Relaxed crystal structures

CsLiCl2 (P-4m2), relaxed in r2SCAN+rVV10:
{"group": "P-4m2", "cell": {"a": 4.04, "c": 13.224}, "sites": [["Cs", "2e", 0, 0, 0.3445], ["Li", "2g", 0, 0.5, 0.0918], ["Cl", "1a", 0, 0, 0], ["Cl", "2f", 0.5, 0.5, 0.1921], ["Cl", "1c", 0.5, 0.5, 0.5]]}

Cs4AgCl5 (Amm2), relaxed in r2SCAN+rVV10:
{"group": "Amm2", "cell": {"a": 38.765, "b": 5.713, "c": 5.787}, "sites": [["Cs", "4c", 0.1302, 0, 0.4996], ["Cs", "4c", 0.2358, 0, 0.4993], ["Cs", "4c", 0.3415, 0, 0.4998], ["Cs", "4c", 0.4472, 0, 0.5], ["Ag", "4c", 0.0372, 0, 0.2924], ["Cl", "2a", 0, 0, 0.6288], ["Cl", "4c", 0.0794, 0, -0.0101], ["Cl", "4c", 0.183, 0, -0.0009], ["Cl", "4c", 0.2887, 0, -0.0004], ["Cl", "4c", 0.3943, 0, -0.0001], ["Cl", "2b", 0.5, 0, 0]]}

Cs4AgCl5 (C2), relaxed in r2SCAN+rVV10:
{"group": "C2", "cell": {"a": 5.776, "b": 5.793, "c": 38.292, "beta": 91.38}, "sites": [["Cs", "4c", 0.0085, 0.0002, 0.0533], ["Cs", "4c", 0.0254, 0.0001, 0.1599], ["Cs", "4c", 0.0424, 0, 0.2666], ["Cs", "4c", 0.0596, 0, 0.3732], ["Ag", "4c", 0.1371, 0.7443, 0.5339], ["Cl", "2a", 0, 0.5002, 0], ["Cl", "2b", 0, 0.1046, 0.5], ["Cl", "4c", 0.0169, 0.5001, 0.1066], ["Cl", "4c", 0.0339, 0.5, 0.2133], ["Cl", "4c", 0.051, 0.5, 0.3199], ["Cl", "4c", 0.0672, 0.4983, 0.4234]]}

Tl3SnCl5 (C2/m), relaxed in r2SCAN+rVV10:
{"group": "C2/m", "cell": {"a": 7.576, "b": 7.515, "c": 18.217, "beta": 96.9}, "sites": [["Tl", "2a", 0, 0, 0], ["Tl", "2b", 0, 0.5, 0], ["Tl", "4i", 0.0579, 0, 0.2058], ["Tl", "4i", 0.4316, 0, 0.7829], ["Sn", "4i", 0.2637, 0, 0.4176], ["Cl", "4h", 0, 0.2804, 0.5], ["Cl", "8j", 0.1591, 0.2633, 0.6848], ["Cl", "8j", 0.2196, 0.2532, 0.8945]]}

Cs4CuCl5 (P-4m2), relaxed in r2SCAN+rVV10:
{"group": "P-4m2", "cell": {"a": 4.067, "c": 37.207}, "sites": [["Cs", "2e", 0, 0, 0.1149], ["Cs", "2e", 0, 0, 0.2249], ["Cs", "2e", 0, 0, 0.3349], ["Cs", "2e", 0, 0, 0.445], ["Cu", "2g", 0, 0.5, 0.0309], ["Cl", "1a", 0, 0, 0], ["Cl", "1c", 0.5, 0.5, 0.5], ["Cl", "2f", 0.5, 0.5, 0.0621], ["Cl", "2f", 0.5, 0.5, 0.1699], ["Cl", "2f", 0.5, 0.5, 0.2799], ["Cl", "2f", 0.5, 0.5, 0.3899]]}

Cs3AgCl4 (C2), relaxed in r2SCAN+rVV10:
{"group": "C2", "cell": {"a": 5.775, "b": 5.798, "c": 30.12, "beta": 91.74}, "sites": [["Cs", "4c", 0.0109, 0, 0.0678], ["Cs", "4c", 0.0324, -0.0001, 0.2033], ["Cs", "4c", 0.0539, 0.0001, 0.3388], ["Ag", "4c", 0.1381, 0.7447, 0.543], ["Cl", "2a", 0, 0.5, 0], ["Cl", "2b", 0, 0.1047, 0.5], ["Cl", "4c", 0.0216, 0.5, 0.1356], ["Cl", "4c", 0.0431, 0.4999, 0.2711], ["Cl", "4c", 0.0637, 0.498, 0.4027]]}

Cs3AgCl4 (C2), relaxed in r2SCAN:
{"group": "C2", "cell": {"a": 5.858, "b": 5.889, "c": 30.494, "beta": 91.5}, "sites": [["Cs", "4c", 0.0095, 0, 0.0678], ["Cs", "4c", 0.0282, 0.0002, 0.2035], ["Cs", "4c", 0.0464, 0.0008, 0.3392], ["Ag", "4c", 0.1535, 0.7416, 0.5437], ["Cl", "2a", 0, 0.5, 0], ["Cl", "2b", 0, 0.0861, 0.5], ["Cl", "4c", 0.0188, 0.5001, 0.1356], ["Cl", "4c", 0.0373, 0.5005, 0.2713], ["Cl", "4c", 0.0545, 0.4993, 0.403]]}
